Relaxed point defects in LiMg6ScO8 (P4/mmm)

Each is one defect in a periodic cell, named by the atoms that it adds and removes. Nearby atoms may have rearranged, and its site needn't be the most stable one. Unless it was free, the lattice is the bulk crystal's, which may come from another functional.

One interstitial Sc atom (Li8Mg48O64Sc9, charge +2, atomic moments summing to 0.8 μB), loosely relaxed in r2SCAN:
129
Lattice="-8.4041 -8.4041 0 8.4041 -8.4041 0 0 -8.4041 8.529" pbc="T T T"
Sc -2.127 -14.647 0.023
O 0.007 -14.591 0.022
Sc 2.168 -14.64 0.032
Li -4.186 -12.59 0.034
O -2.098 -12.583 0.025
Li 0.014 -12.551 0.017
O 2.13 -12.558 0.028
Li 4.178 -12.631 0.018
Sc -6.244 -10.532 0.021
O -4.179 -10.502 0.025
Sc -2.083 -10.487 0.022
O 0.009 -10.485 0.025
Sc 2.079 -10.482 0.022
O 4.187 -10.491 0.034
O -6.185 -8.397 0.021
Li -4.147 -8.391 0.016
O -2.082 -8.395 0.026
Li 0.013 -8.391 0.027
O 2.113 -8.388 0.026
Li 4.162 -8.379 0.037
O -4.153 -6.275 0.029
Sc -2.076 -6.324 0.022
O 0.016 -6.293 0.027
Sc 2.101 -6.301 0.031
O 4.206 -6.296 0.02
O -2.087 -4.217 0.033
Li 0.025 -4.242 0.036
O 2.109 -4.199 0.02
Sc 6.157 -10.652 0.14
Sc 0.146 -16.664 0.186
O -2.081 -14.702 2.147
O -6.296 -10.484 2.145
Mg 0.02 -18.966 2.22
Mg -2.158 -16.79 2.22
O 0.019 -16.789 2.207
Mg -4.2 -14.684 2.182
O 2.117 -14.691 2.165
Mg 4.232 -14.683 2.177
Mg 0.019 -14.591 2.233
Mg -6.279 -12.605 2.182
O -4.187 -12.592 2.231
Mg -2.097 -12.577 2.18
O 0.015 -12.572 2.233
Mg 2.126 -12.577 2.177
O 4.226 -12.584 2.232
Mg 6.318 -12.633 2.219
Mg -4.171 -10.502 2.179
O -2.084 -10.489 2.161
Mg 0.012 -10.483 2.174
O 2.112 -10.485 2.163
Mg 4.176 -10.491 2.219
O 6.314 -10.495 2.173
Mg -6.186 -8.385 2.233
O -4.168 -8.39 2.233
Mg -2.079 -8.393 2.175
O 0.013 -8.391 2.241
Mg 2.104 -8.386 2.175
O 4.211 -8.393 2.225
O -2.081 -6.293 2.163
Mg 0.019 -6.299 2.176
O 2.114 -6.291 2.163
O 0.012 -4.192 2.225
Mg 0.021 -20.995 4.293
Mg -2.088 -18.896 4.305
O 0.014 -18.889 4.276
Mg 2.116 -18.901 4.294
Mg -4.186 -16.788 4.293
O -2.08 -16.795 4.276
Mg 0.014 -16.795 4.308
O 2.105 -16.795 4.276
Mg 4.188 -16.793 4.265
Mg -6.282 -14.687 4.29
O -4.184 -14.694 4.288
Mg -2.092 -14.692 4.295
O 0.014 -14.704 4.277
Mg 2.119 -14.689 4.292
O 4.219 -14.694 4.288
Mg 6.319 -14.667 4.265
O -6.289 -12.589 4.288
Mg -4.188 -12.593 4.289
O -2.08 -12.589 4.291
Mg 0.016 -12.621 4.265
O 2.115 -12.59 4.288
Mg 4.217 -12.591 4.29
O 6.321 -12.589 4.29
O -4.185 -10.485 4.291
Mg -2.089 -10.494 4.28
O 0.025 -10.493 4.286
Mg 2.142 -10.49 4.265
O 4.22 -10.488 4.29
O -2.089 -8.38 4.287
Mg 0.019 -8.386 4.285
O 2.109 -8.391 4.299
O 0.014 -6.295 4.3
O 0.016 -20.979 6.344
O -4.17 -16.793 6.344
O 0.014 -16.795 6.344
O 4.165 -16.783 6.33
Mg 6.101 -16.658 6.251
O 0.026 -12.644 6.33
O 4.219 -12.59 6.344
Mg 0.149 -10.708 6.252
Mg 0.02 -23.023 6.366
Mg -2.09 -20.98 6.398
Mg 2.123 -20.984 6.399
Mg -4.172 -18.899 6.397
O -2.086 -18.895 6.416
Mg 0.008 -18.89 6.4
O 2.108 -18.891 6.417
Mg 4.193 -18.899 6.387
Mg -6.213 -16.789 6.365
Mg -2.081 -16.8 6.401
Mg 2.098 -16.793 6.402
O -6.287 -14.693 6.425
Mg -4.175 -14.686 6.399
O -2.082 -14.7 6.417
Mg 0.015 -14.711 6.403
O 2.112 -14.697 6.418
Mg 4.178 -14.654 6.398
O 6.304 -14.676 6.411
O -4.177 -12.581 6.351
Mg -2.09 -12.615 6.388
Mg 2.154 -12.629 6.398
O -2.068 -10.472 6.437
O 2.133 -10.505 6.409
O 0.035 -8.372 6.431
Li -1.01 -9.413 7.368
O 6.352 -16.832 8.497
O -0.025 -10.456 8.497

O in place of one Li atom (Li7Mg48O65Sc8, charge +1, atomic moments summing to 1.8 μB), loosely relaxed in r2SCAN:
128
Lattice="-8.4041 -8.4041 0 8.4041 -8.4041 0 0 -8.4041 8.529" pbc="T T T"
Sc -2.109 -14.557 -0.001
O -0.016 -14.572 0
O -2.12 -12.575 -0.001
O 4.228 -10.472 -0.001
O 6.405 -8.404 0.003
O 7.831 -8.398 0.003
O -2.121 -4.232 -0.001
Mg 2.097 -16.808 2.142
O -2.095 -14.716 2.116
O 2.091 -14.713 2.129
Mg -6.304 -12.603 2.148
Mg 2.101 -12.609 2.148
O -6.31 -10.499 2.129
O -2.101 -10.5 2.125
Mg 0.003 -10.505 2.145
O 2.108 -10.502 2.123
O 6.312 -10.495 2.116
Mg -2.111 -8.404 2.149
Mg 2.099 -8.404 2.146
O -2.105 -6.307 2.125
Mg 0 -6.302 2.146
O 2.104 -6.306 2.124
Mg 0.005 -18.922 2.157
Mg -4.203 -14.704 2.155
Mg 0.001 -14.693 2.16
Mg 4.196 -14.711 2.15
O -4.199 -12.607 2.203
Mg -2.103 -12.584 2.179
O -0.006 -12.599 2.207
O 4.206 -12.606 2.203
Mg 6.301 -12.628 2.179
Mg -4.205 -10.502 2.151
Mg 4.204 -10.508 2.156
O -4.207 -8.404 2.205
O -0.002 -8.404 2.186
O 4.226 -8.404 2.187
O -0.006 -4.209 2.208
Mg -2.11 -16.808 2.256
O -0.018 -16.808 2.275
Mg -2.101 -10.51 4.248
O -2.106 -8.404 4.24
Mg 0.005 -8.404 4.213
Mg -2.101 -6.299 4.248
Mg -2.101 -18.914 4.279
O -0.004 -18.906 4.267
Mg 2.1 -18.91 4.266
O -2.105 -16.808 4.284
Mg 0.005 -16.808 4.314
O 2.099 -16.808 4.271
O -4.2 -14.71 4.26
Mg -2.101 -14.702 4.278
O -0.003 -14.709 4.269
Mg 2.1 -14.706 4.267
O 4.204 -14.71 4.265
Mg -8.399 -12.606 4.263
O -6.304 -12.606 4.263
Mg -4.212 -12.606 4.263
O -2.105 -12.606 4.264
Mg 0.005 -12.606 4.263
O 2.1 -12.606 4.263
Mg 4.192 -12.606 4.263
O 6.299 -12.606 4.263
O -4.2 -10.503 4.266
O -0.004 -10.503 4.256
Mg 2.1 -10.505 4.26
O 4.204 -10.503 4.261
Mg -4.214 -8.404 4.252
O 2.099 -8.404 4.255
Mg 4.189 -8.404 4.273
O -0.004 -6.305 4.258
Mg 2.1 -6.303 4.26
O -0.02 -8.404 6.249
O -0.005 -21.004 6.318
O -4.207 -16.808 6.32
O -0.002 -16.808 6.34
O 4.227 -16.808 6.34
O -4.198 -12.605 6.323
Mg -2.102 -12.629 6.348
O -0.005 -12.613 6.317
O 4.206 -12.606 6.323
Mg 6.302 -12.584 6.348
Mg -2.107 -8.404 6.269
O -2.106 -18.905 6.401
Mg -0.003 -18.91 6.379
O 2.102 -18.907 6.402
Mg -2.111 -16.809 6.376
Mg 2.099 -16.809 6.38
O -6.311 -14.714 6.398
Mg -4.207 -14.711 6.375
O -2.103 -14.713 6.401
Mg 0 -14.706 6.381
O 2.106 -14.711 6.403
Mg 4.202 -14.704 6.37
O 6.31 -14.716 6.411
Mg -6.303 -12.609 6.378
Mg 2.101 -12.604 6.378
Mg -4.206 -10.508 6.372
O -2.098 -10.497 6.411
Mg -0.002 -10.517 6.366
O 2.089 -10.5 6.397
Mg 4.194 -10.501 6.376
Mg 2.095 -8.405 6.383
Mg 0.002 -6.291 6.368
Li -4.235 -20.974 8.527
Li 0.022 -20.951 8.528
O 2.107 -21.008 8.528
Sc -6.31 -18.882 8.527
O -4.208 -18.911 8.528
Sc -2.111 -18.884 8.527
O 0.001 -18.911 8.527
Sc 2.096 -18.919 8.527
O -6.248 -16.808 8.528
Li -4.212 -16.809 8.527
O -2.105 -16.807 8.527
Li 0.007 -16.808 8.528
O 2.105 -16.808 8.527
Li 4.069 -16.808 8.526
Sc -6.307 -14.734 8.528
O -4.207 -14.705 8.527
Sc -2.11 -14.731 8.527
O 0.001 -14.705 8.528
Sc 2.096 -14.697 8.528
O 4.227 -14.74 8.527
Li 0.023 -12.663 8.527
Li -4.233 -12.642 8.528
O 2.107 -12.609 8.527
Sc -2.106 -10.655 8.528
O -0.016 -10.641 8.526

O in place of one Li atom (Li7Mg48O65Sc8, charge +3), loosely relaxed in r2SCAN:
128
Lattice="-8.4041 -8.4041 0 8.4041 -8.4041 0 0 -8.4041 8.529" pbc="T T T"
O -0.036 -14.772 0.001
O 2.073 -12.625 -0.001
Li 0.014 -12.503 0
Sc -2.108 -10.477 0
O -0.002 -10.51 -0.001
Li -4.182 -8.404 0.012
O -2.106 -8.404 0
Li 0.002 -8.404 0.007
O 2.089 -8.404 0
Li 4.015 -8.404 0.011
O 7.981 -8.404 0.004
Sc -2.108 -6.332 -0.001
Li 0.014 -4.305 0
O -0.036 -2.036 0
O -2.099 -14.727 2.105
O 2.089 -14.719 2.122
O -6.316 -10.494 2.122
O -2.102 -10.507 2.125
Mg -0.004 -10.501 2.141
O 2.096 -10.506 2.122
O 6.305 -10.485 2.105
Mg -6.266 -8.405 2.133
Mg -2.108 -8.404 2.146
Mg 2.091 -8.405 2.141
O -2.102 -6.301 2.125
Mg -0.003 -6.306 2.141
O 2.097 -6.303 2.122
Mg 0 -18.936 2.172
O -0.021 -16.808 2.211
Mg -4.216 -14.703 2.165
Mg 0 -14.679 2.172
Mg 4.206 -14.708 2.162
Mg -6.302 -12.601 2.151
O -4.201 -12.608 2.196
Mg -2.11 -12.588 2.179
O -0.009 -12.613 2.191
Mg 2.102 -12.612 2.151
O 4.203 -12.604 2.196
Mg 6.294 -12.623 2.178
Mg -4.199 -10.504 2.161
Mg 4.187 -10.508 2.165
O -4.196 -8.404 2.209
O -0.003 -8.404 2.177
O 4.22 -8.404 2.179
O -0.01 -4.194 2.19
Mg -2.14 -16.808 2.262
Mg -2.11 -10.512 4.247
O -2.093 -8.404 4.249
Mg 0.004 -8.404 4.181
Mg -2.11 -6.296 4.248
O -0.007 -18.896 4.26
O -2.092 -16.808 4.278
Mg 0.005 -16.808 4.349
O 2.085 -16.808 4.26
O -4.204 -14.712 4.26
Mg -2.11 -14.7 4.277
O -0.007 -14.72 4.261
Mg 2.101 -14.703 4.266
O 4.201 -14.711 4.267
Mg -8.4 -12.606 4.263
O -6.311 -12.606 4.263
Mg -4.213 -12.606 4.263
O -2.099 -12.608 4.261
Mg 0.004 -12.606 4.263
O 2.093 -12.606 4.263
Mg 4.191 -12.606 4.263
O 6.305 -12.604 4.261
Mg -6.303 -10.509 4.266
O -4.204 -10.501 4.266
O -0.007 -10.496 4.264
Mg 2.1 -10.508 4.261
O 4.2 -10.5 4.26
Mg 6.294 -10.512 4.278
Mg -4.214 -8.404 4.25
O 2.084 -8.404 4.267
Mg 4.185 -8.404 4.267
O -0.007 -6.313 4.264
Mg 2.1 -6.3 4.261
O -0.011 -21.017 6.335
O -4.195 -16.808 6.317
O 4.22 -16.808 6.345
O -4.202 -12.604 6.329
Mg -2.111 -12.623 6.346
O -0.01 -12.599 6.334
O 4.202 -12.609 6.33
Mg 6.294 -12.589 6.346
Mg -2.133 -8.404 6.259
O -0.024 -8.404 6.306
O -2.099 -18.91 6.4
Mg -0.001 -18.907 6.388
O 2.1 -18.907 6.404
Mg -6.275 -16.807 6.386
Mg -2.107 -16.808 6.387
O -0.003 -16.808 6.352
Mg 2.089 -16.807 6.392
O -6.313 -14.715 6.405
Mg -4.198 -14.705 6.364
O -2.1 -14.706 6.4
Mg -0.002 -14.709 6.388
O 2.099 -14.707 6.404
Mg 4.19 -14.701 6.36
O 6.307 -14.726 6.418
Mg -6.303 -12.609 6.375
Mg 2.101 -12.601 6.375
Mg -4.214 -10.511 6.36
O -2.096 -10.487 6.418
Mg 0.002 -10.529 6.35
O 2.092 -10.495 6.405
Mg 4.207 -10.508 6.364
Mg 0.002 -6.28 6.351
Sc -2.167 -22.964 8.525
O -2.092 -20.995 8.527
Sc -6.259 -18.873 8.528
O -4.2 -18.917 8.527
Sc 2.084 -18.916 8.528
O 4.215 -18.861 8.527
O -6.217 -16.808 8.526
O 6.591 -16.809 8.525
O 4.215 -14.755 8.527
Sc -6.259 -14.742 8.527
O -4.201 -14.699 8.528
O -0.002 -14.702 8.528
Sc 2.084 -14.7 8.527
Li -4.24 -12.649 8.525
O -2.092 -12.622 8.527
O 2.073 -12.588 8.528
Li 4.164 -12.563 8.524
Sc -2.167 -10.652 8.525

O in place of one Li atom (Li7Mg48O65Sc8, charge -1), loosely relaxed in r2SCAN:
128
Lattice="-8.4041 -8.4041 0 8.4041 -8.4041 0 0 -8.4041 8.529" pbc="T T T"
Sc -2.036 -14.769 0.001
O 0.022 -14.563 0.015
Li 0.008 -12.606 0.003
O 2.122 -12.606 -0.001
Li 4.211 -12.594 0
O -4.192 -10.519 0.002
Sc 2.119 -10.531 -0.001
O -6.214 -8.404 0.001
Li -4.203 -8.404 0
O -2.094 -8.403 0
Sc -6.34 -6.34 0.001
O -4.192 -6.289 0.002
Sc -2.106 -6.28 0
Sc 2.12 -6.277 0.001
Li 0.008 -4.202 0.003
O 2.122 -4.201 -0.001
Li 4.211 -4.214 0
O 0.023 -2.246 0.012
Sc 2.065 -2.064 -0.001
Sc -2.037 -2.039 0
O 5.813 -8.403 0.468
Mg 2.071 -16.808 2.135
Mg -4.177 -14.723 2.145
O 2.106 -14.711 2.138
Mg 4.203 -14.706 2.136
Mg -6.295 -12.602 2.145
Mg -2.091 -12.624 2.142
Mg 2.109 -12.61 2.145
Mg 6.313 -12.585 2.142
O -6.302 -10.501 2.137
Mg -4.205 -10.506 2.136
O -2.096 -10.512 2.12
Mg 0.012 -10.517 2.136
O 2.112 -10.506 2.124
Mg 4.224 -10.488 2.146
Mg -2.102 -8.402 2.121
Mg 2.121 -8.404 2.148
O -2.092 -6.293 2.122
Mg 0.015 -6.291 2.137
O 2.115 -6.301 2.125
Mg 0.006 -18.89 2.151
O -2.078 -14.696 2.165
Mg 0.009 -14.725 2.153
O -4.195 -12.61 2.211
O 0.012 -12.603 2.217
O 4.21 -12.602 2.211
O 6.324 -10.513 2.164
O -4.202 -8.404 2.201
O 0.013 -8.404 2.172
O 0.011 -4.205 2.217
Mg -2.066 -16.807 2.339
O -0.005 -16.807 2.313
O 4.178 -8.403 2.288
Mg -2.09 -10.527 4.234
O 0.008 -10.512 4.233
Mg -4.208 -8.404 4.243
O -2.099 -8.404 4.197
Mg 0.035 -8.404 4.199
O 2.118 -8.404 4.25
Mg -2.09 -6.281 4.236
O 0.007 -6.296 4.235
Mg -2.093 -18.93 4.292
O 0.01 -18.914 4.288
Mg -4.212 -16.808 4.301
O -2.096 -16.808 4.337
Mg 0.024 -16.808 4.31
O 2.118 -16.808 4.282
Mg -6.295 -14.709 4.26
O -4.193 -14.703 4.281
Mg -2.093 -14.686 4.293
O 0.01 -14.702 4.29
Mg 2.108 -14.703 4.268
O 4.21 -14.708 4.258
Mg -8.393 -12.608 4.264
O -6.292 -12.607 4.264
Mg -4.196 -12.611 4.262
O -2.094 -12.605 4.265
Mg 0.012 -12.603 4.264
O 2.112 -12.605 4.264
Mg 4.208 -12.601 4.263
O 6.309 -12.607 4.265
Mg -6.296 -10.509 4.266
O -4.194 -10.504 4.258
Mg 2.11 -10.503 4.26
O 4.211 -10.509 4.281
Mg -2.053 -8.405 6.195
O 0.052 -8.404 6.165
O 0.012 -21.014 6.312
O -4.198 -16.808 6.335
O 0.014 -16.808 6.344
O 4.24 -16.808 6.323
O -4.194 -12.608 6.315
O 0.012 -12.602 6.312
O 4.21 -12.603 6.315
O -2.092 -18.92 6.407
Mg 0.011 -18.922 6.387
O 2.114 -18.909 6.396
Mg -2.097 -16.81 6.407
Mg 2.109 -16.809 6.376
O -6.301 -14.709 6.397
Mg -4.205 -14.703 6.394
O -2.095 -14.699 6.408
Mg 0.009 -14.694 6.388
O 2.112 -14.708 6.397
Mg 4.22 -14.691 6.378
O 6.308 -14.702 6.366
Mg -6.296 -12.616 6.384
Mg -2.088 -12.59 6.386
Mg 2.108 -12.597 6.383
Mg 6.317 -12.625 6.386
Mg -4.182 -10.521 6.377
O -2.094 -10.513 6.365
Mg 0.009 -10.471 6.378
O 2.107 -10.504 6.396
Mg 4.202 -10.509 6.395
Mg 2.086 -8.405 6.385
Mg 0.006 -6.337 6.379
O 6.98 -16.809 8.047
Li 4.061 -16.809 8.397
O -2.101 -21.034 8.528
Sc -2.106 -18.932 8.527
O 0.005 -18.917 8.526
O 4.203 -18.93 8.509
Li 0.012 -16.808 8.527
O 2.111 -16.808 8.517
O 0.005 -14.7 8.526
O 4.203 -14.687 8.509
O -2.101 -12.582 8.528

O in place of one Li atom (Li7Mg48O65Sc8, charge -3), loosely relaxed in r2SCAN:
128
Lattice="-8.4041 -8.4041 0 8.4041 -8.4041 0 0 -8.4041 8.529" pbc="T T T"
Sc 2.053 -14.741 0.005
O 0.05 -14.575 0.05
Li 4.257 -12.543 0
O -4.194 -10.52 0.01
O -6.207 -8.405 0.007
O -2.091 -8.403 -0.001
Li 0.015 -8.405 0.006
Sc 6.394 -6.771 0.002
O -4.193 -6.289 0.008
Sc -2.105 -6.247 0
O -2.098 -4.201 0
Li -0.04 -4.16 0
O 2.123 -4.201 -0.001
O 0.049 -2.235 0.049
Sc 2.054 -2.067 0.004
O 5.507 -8.403 0.717
Mg 2.066 -16.807 2.135
O 2.11 -14.709 2.149
Mg 4.203 -14.694 2.129
Mg -2.097 -12.681 2.086
Mg -6.287 -12.609 2.142
Mg 2.116 -12.603 2.143
Mg 6.308 -12.534 2.087
O -6.292 -10.502 2.149
Mg -4.198 -10.52 2.131
O -2.096 -10.523 2.114
Mg 0.011 -10.541 2.116
O 2.105 -10.515 2.116
Mg 4.245 -10.41 2.125
Mg -2.108 -8.407 2.089
O 0.014 -8.403 2.126
Mg 4.247 -6.4 2.119
O -2.098 -6.289 2.116
Mg 0.01 -6.266 2.116
O 2.105 -6.293 2.116
Mg -0.004 -18.892 2.15
O -2.071 -14.721 2.225
Mg -0.005 -14.723 2.15
O -4.196 -12.63 2.211
O 0.014 -12.615 2.216
O 4.209 -12.583 2.21
O 6.333 -10.49 2.219
O -4.208 -8.405 2.192
Mg 2.111 -8.404 2.162
O 0.014 -4.192 2.214
O -0.009 -16.808 2.334
Mg -2.114 -16.808 2.415
O 4.043 -8.405 2.494
O -2.097 -8.404 4.143
Mg 0.054 -8.404 4.107
O 4.207 -14.704 4.245
O -4.197 -10.509 4.247
Mg -2.082 -10.539 4.213
O 0.009 -10.526 4.19
Mg -4.202 -8.404 4.229
Mg -2.082 -6.269 4.216
O 0.009 -6.282 4.19
Mg -2.098 -18.946 4.313
O 0.016 -18.919 4.305
Mg 0.02 -16.808 4.323
O 2.117 -16.808 4.281
O -4.193 -14.689 4.326
Mg -2.098 -14.67 4.317
O 0.016 -14.697 4.305
Mg 2.109 -14.696 4.266
O -6.292 -12.608 4.265
Mg -4.186 -12.622 4.263
O -2.095 -12.603 4.269
Mg 0.002 -12.592 4.265
O 2.112 -12.603 4.266
Mg 4.216 -12.592 4.262
O 6.308 -12.609 4.269
Mg -6.295 -10.515 4.267
Mg 2.11 -10.491 4.259
O 4.211 -10.525 4.329
O 2.117 -8.404 4.254
Mg 2.111 -6.316 4.259
Mg 0.002 -4.215 4.263
Mg -4.231 -16.808 4.383
O -2.094 -16.809 4.392
O 0.171 -8.404 5.972
Mg -1.983 -8.401 6.121
O 0.015 -21.032 6.313
O 4.226 -16.807 6.29
O 6.309 -14.726 6.319
O -4.195 -12.593 6.32
O 0.014 -12.584 6.314
O 4.209 -12.617 6.319
O -2.095 -10.482 6.315
O -2.091 -18.924 6.412
Mg 0.006 -18.935 6.398
O 2.105 -18.913 6.384
O -4.2 -16.808 6.378
Mg -2.092 -16.807 6.439
O 0.018 -16.808 6.351
Mg 2.101 -16.81 6.371
O -6.292 -14.704 6.404
Mg -4.202 -14.679 6.414
O -2.091 -14.69 6.416
Mg 0.005 -14.681 6.398
O 2.105 -14.707 6.384
Mg 4.238 -14.697 6.38
Mg 6.326 -12.675 6.444
Mg -6.301 -12.624 6.387
Mg 2.102 -12.591 6.387
Mg -2.078 -12.533 6.444
Mg -4.166 -10.513 6.383
O 2.112 -10.51 6.403
Mg 4.203 -10.532 6.417
Mg -0.003 -10.395 6.405
Mg 2.095 -8.405 6.371
Mg -0.002 -6.412 6.404
O 7.242 -16.808 7.822
Li 4.014 -16.808 8.326
Li -0.037 -21.054 8.524
O -2.098 -21.01 8.528
O 2.124 -21.01 8.528
Sc -2.105 -18.965 8.527
O 0.006 -18.921 8.52
Sc 2.128 -18.939 8.525
O 4.172 -18.923 8.475
Sc 6.394 -18.436 8.525
Li -4.2 -16.808 8.522
O 2.097 -16.808 8.51
O 0.006 -14.697 8.521
Sc 2.129 -14.677 8.525
O 4.169 -14.691 8.471
Li 4.255 -12.669 8.527

O in place of one Li atom (Li7Mg48O65Sc8, charge +2, atomic moments summing to 0.9 μB), loosely relaxed in r2SCAN:
128
Lattice="-8.4041 -8.4041 0 8.4041 -8.4041 0 0 -8.4041 8.529" pbc="T T T"
O -0.04 -14.803 0
Li 0.014 -12.512 0
O 4.212 -10.464 -0.001
Li -4.194 -8.404 0.002
Li 0.002 -8.404 0.001
Li 4.028 -8.404 0.003
O 6.566 -8.403 0.003
O 7.997 -8.401 0.004
O -0.004 -6.295 -0.001
Li 0.014 -4.295 -0.001
O -2.097 -14.721 2.112
O 2.09 -14.718 2.125
Mg -6.306 -12.596 2.149
Mg 2.098 -12.616 2.15
O -6.315 -10.494 2.125
O -2.104 -10.506 2.125
Mg -0.003 -10.507 2.142
O 2.101 -10.508 2.12
O 6.306 -10.488 2.112
Mg -2.11 -8.403 2.146
Mg 2.093 -8.404 2.143
O -2.103 -6.3 2.125
Mg -0.002 -6.301 2.143
O 2.102 -6.3 2.121
Mg 0 -18.91 2.185
Mg 2.115 -16.808 2.152
Mg -4.209 -14.705 2.165
Mg 0 -14.705 2.187
Mg 4.202 -14.71 2.161
O -4.201 -12.608 2.195
Mg -2.105 -12.591 2.179
O -0.008 -12.623 2.185
O 4.203 -12.604 2.195
Mg 6.299 -12.619 2.179
Mg -4.203 -10.502 2.162
Mg 4.194 -10.506 2.166
O -4.201 -8.404 2.208
O -0.005 -8.404 2.175
O 4.225 -8.404 2.175
O -0.008 -4.185 2.186
Mg -2.115 -16.807 2.259
O -0.011 -16.808 2.295
Mg -2.106 -10.511 4.246
O -0.006 -10.505 4.247
O -2.103 -8.404 4.238
Mg 0.005 -8.404 4.189
O 2.097 -8.404 4.249
Mg -2.106 -6.297 4.246
O -0.006 -6.303 4.248
Mg -2.107 -18.915 4.28
O -0.006 -18.908 4.277
Mg 2.099 -18.911 4.27
O -2.102 -16.808 4.285
Mg 0.005 -16.808 4.339
O 2.097 -16.808 4.276
Mg 4.191 -16.808 4.256
O -4.203 -14.709 4.259
Mg -2.107 -14.701 4.28
O -0.006 -14.708 4.278
Mg 2.099 -14.705 4.27
O 4.201 -14.709 4.266
Mg -8.4 -12.607 4.263
O -6.308 -12.606 4.263
Mg -4.212 -12.607 4.263
O -2.101 -12.606 4.263
Mg 0.005 -12.606 4.263
O 2.096 -12.606 4.263
Mg 4.192 -12.606 4.263
O 6.303 -12.606 4.263
O -4.203 -10.504 4.267
Mg 2.099 -10.507 4.256
O 4.201 -10.503 4.26
Mg 4.19 -8.404 4.27
Mg 2.099 -6.301 4.256
O -0.014 -8.403 6.229
O -0.009 -21.028 6.341
O -4.201 -16.808 6.318
O 4.226 -16.808 6.35
O -4.201 -12.604 6.33
Mg -2.105 -12.621 6.347
O -0.009 -12.589 6.34
O 4.203 -12.608 6.331
Mg 6.299 -12.593 6.347
Mg -0.002 -10.503 6.339
Mg -2.111 -8.405 6.265
Mg -0.002 -6.305 6.34
O -2.103 -18.912 6.401
Mg -0.004 -18.911 6.383
O 2.1 -18.912 6.405
Mg -2.111 -16.809 6.379
O -0.004 -16.808 6.351
Mg 2.093 -16.809 6.384
O -6.316 -14.718 6.401
Mg -4.204 -14.711 6.364
O -2.104 -14.706 6.402
Mg -0.005 -14.705 6.384
O 2.099 -14.705 6.405
Mg 4.192 -14.706 6.359
O 6.304 -14.723 6.415
Mg -6.306 -12.617 6.376
Mg 2.098 -12.597 6.375
Mg -4.212 -10.507 6.36
O -2.1 -10.491 6.414
O 2.09 -10.495 6.4
Mg 4.201 -10.501 6.364
Mg 2.112 -8.404 6.372
Sc -2.165 -22.977 8.528
Li -4.24 -20.966 8.525
O -2.093 -21.002 8.528
O 2.073 -21.034 8.528
Sc -6.263 -18.865 8.527
O -4.201 -18.917 8.528
Sc -2.105 -18.881 8.527
O -0.004 -18.916 8.527
Sc 2.079 -18.919 8.527
O -6.228 -16.808 8.528
O -2.108 -16.808 8.527
O 2.092 -16.808 8.528
Sc -6.26 -14.751 8.527
O -4.2 -14.699 8.528
Sc -2.105 -14.734 8.527
Sc 2.079 -14.697 8.527
O 4.212 -14.748 8.527
Li -4.24 -12.65 8.526
O -2.093 -12.614 8.528
O 2.074 -12.583 8.527
Sc -2.164 -10.638 8.527
O -0.041 -10.411 8.528
